Relaxed structures: Fr2CuAgO4

A uniaxial stress strained Fr2CuAgO4 along [100]. Positive strain is tensile. Indices refer to the conventional cell of the ordered crystal (Amm2). The atoms and the rest of the lattice relaxed, so that the only stress is the imposed one.

Fr2CuAgO4 (Amm2), relaxed in HSE06:
{"group": "Amm2", "cell": {"a": 5.701, "b": 5.521, "c": 12.472}, "sites": [["Ag", "2b", 0.5, 0, 0.4978], ["Cu", "2a", 0, 0, 0.5007], ["Fr", "2a", 0, 0, 0.8145], ["Fr", "2b", 0.5, 0, 0.1899], ["O", "4c", 0.229, 0, 0.3986], ["O", "4c", 0.2348, 0, 0.5999]]}

Fr2CuAgO4 (Amm2), +1% uniaxial strain along [100], relaxed in HSE06:
{"group": "Amm2", "cell": {"a": 5.759, "b": 5.507, "c": 12.442}, "sites": [["Ag", "2b", 0.5, 0, 0.4977], ["Cu", "2a", 0, 0, 0.5008], ["Fr", "2a", 0, 0, 0.8143], ["Fr", "2b", 0.5, 0, 0.1901], ["O", "4c", 0.2288, 0, 0.399], ["O", "4c", 0.2349, 0, 0.5995]]}

Fr2CuAgO4 (Amm2), +1% uniaxial strain along [100], relaxed in PBEsol:
{"group": "Amm2", "cell": {"a": 5.788, "b": 5.387, "c": 12.204}, "sites": [["Ag", "2b", 0.5, 0, 0.4972], ["Cu", "2a", 0, 0, 0.5012], ["Fr", "2a", 0, 0, 0.8147], ["Fr", "2b", 0.5, 0, 0.1901], ["O", "4c", 0.228, 0, 0.3967], ["O", "4c", 0.2356, 0, 0.6017]]}

Fr2CuAgO4 (Amm2), +1% uniaxial strain along [100], relaxed in r2SCAN:
{"group": "Amm2", "cell": {"a": 5.786, "b": 5.457, "c": 12.393}, "sites": [["Ag", "2b", 0.5, 0, 0.4973], ["Cu", "2a", 0, 0, 0.5011], ["Fr", "2a", 0, 0, 0.8152], ["Fr", "2b", 0.5, 0, 0.1895], ["O", "4c", 0.2273, 0, 0.398], ["O", "4c", 0.2344, 0, 0.6005]]}

Fr2CuAgO4 (Amm2), +2% uniaxial strain along [100], relaxed in HSE06:
{"group": "Amm2", "cell": {"a": 5.817, "b": 5.493, "c": 12.421}, "sites": [["Ag", "2b", 0.5, 0, 0.4978], ["Cu", "2a", 0, 0, 0.5007], ["Fr", "2a", 0, 0, 0.8136], ["Fr", "2b", 0.5, 0, 0.1908], ["O", "4c", 0.2289, 0, 0.3994], ["O", "4c", 0.2349, 0, 0.5991]]}

Fr2CuAgO4 (Amm2), +2% uniaxial strain along [100], relaxed in PBEsol:
{"group": "Amm2", "cell": {"a": 5.845, "b": 5.379, "c": 12.17}, "sites": [["Ag", "2b", 0.5, 0, 0.4971], ["Cu", "2a", 0, 0, 0.5012], ["Fr", "2a", 0, 0, 0.8145], ["Fr", "2b", 0.5, 0, 0.1903], ["O", "4c", 0.228, 0, 0.3971], ["O", "4c", 0.2356, 0, 0.6013]]}

Fr2CuAgO4 (Amm2), +2% uniaxial strain along [100], relaxed in r2SCAN:
{"group": "Amm2", "cell": {"a": 5.843, "b": 5.445, "c": 12.361}, "sites": [["Ag", "2b", 0.5, 0, 0.4973], ["Cu", "2a", 0, 0, 0.5011], ["Fr", "2a", 0, 0, 0.8149], ["Fr", "2b", 0.5, 0, 0.1899], ["O", "4c", 0.2273, 0, 0.3983], ["O", "4c", 0.2344, 0, 0.6001]]}

Fr2CuAgO4 (Amm2), +3% uniaxial strain along [100], relaxed in HSE06 (doubtful: two programs disagree under PBEsol):
{"group": "Amm2", "cell": {"a": 5.874, "b": 5.479, "c": 12.397}, "sites": [["Ag", "2b", 0.5, 0, 0.4977], ["Cu", "2a", 0, 0, 0.5007], ["Fr", "2a", 0, 0, 0.8131], ["Fr", "2b", 0.5, 0, 0.1914], ["O", "4c", 0.2288, 0, 0.3998], ["O", "4c", 0.2349, 0, 0.5987]]}

Fr2CuAgO4 (Amm2), +3% uniaxial strain along [100], relaxed in PBEsol (doubtful: two programs disagree under PBEsol):
{"group": "Amm2", "cell": {"a": 5.902, "b": 5.371, "c": 12.136}, "sites": [["Ag", "2b", 0.5, 0, 0.4971], ["Cu", "2a", 0, 0, 0.5013], ["Fr", "2a", 0, 0, 0.8142], ["Fr", "2b", 0.5, 0, 0.1906], ["O", "4c", 0.228, 0, 0.3975], ["O", "4c", 0.2357, 0, 0.6009]]}

Fr2CuAgO4 (Amm2), +3% uniaxial strain along [100], relaxed in r2SCAN (doubtful: two programs disagree under PBEsol):
{"group": "Amm2", "cell": {"a": 5.901, "b": 5.432, "c": 12.33}, "sites": [["Ag", "2b", 0.5, 0, 0.4972], ["Cu", "2a", 0, 0, 0.5011], ["Fr", "2a", 0, 0, 0.8145], ["Fr", "2b", 0.5, 0, 0.1903], ["O", "4c", 0.2272, 0, 0.3987], ["O", "4c", 0.2344, 0, 0.5997]]}

Fr2CuAgO4 (Amm2), +3% uniaxial strain along [100], other dimensions held, relaxed in HSE06:
{"group": "Amm2", "cell": {"a": 5.874, "b": 5.519, "c": 12.481}, "sites": [["Ag", "2b", 0.5, 0, 0.4978], ["Cu", "2a", 0, 0, 0.5007], ["Fr", "2a", 0, 0, 0.8127], ["Fr", "2b", 0.5, 0, 0.1918], ["O", "4c", 0.2289, 0, 0.4004], ["O", "4c", 0.2348, 0, 0.5982]]}

Fr2CuAgO4 (Amm2), +3% uniaxial strain along [100], other dimensions held, relaxed in PBEsol:
{"group": "Amm2", "cell": {"a": 5.902, "b": 5.394, "c": 12.237}, "sites": [["Ag", "2b", 0.5, 0, 0.4972], ["Cu", "2a", 0, 0, 0.5012], ["Fr", "2a", 0, 0, 0.8137], ["Fr", "2b", 0.5, 0, 0.191], ["O", "4c", 0.2281, 0, 0.3982], ["O", "4c", 0.2355, 0, 0.6002]]}

Fr2CuAgO4 (Amm2), +3% uniaxial strain along [100], other dimensions held, relaxed in r2SCAN:
{"group": "Amm2", "cell": {"a": 5.901, "b": 5.465, "c": 12.433}, "sites": [["Ag", "2b", 0.5, 0, 0.4974], ["Cu", "2a", 0, 0, 0.501], ["Fr", "2a", 0, 0, 0.8139], ["Fr", "2b", 0.5, 0, 0.1908], ["O", "4c", 0.2272, 0, 0.3994], ["O", "4c", 0.2343, 0, 0.5991]]}
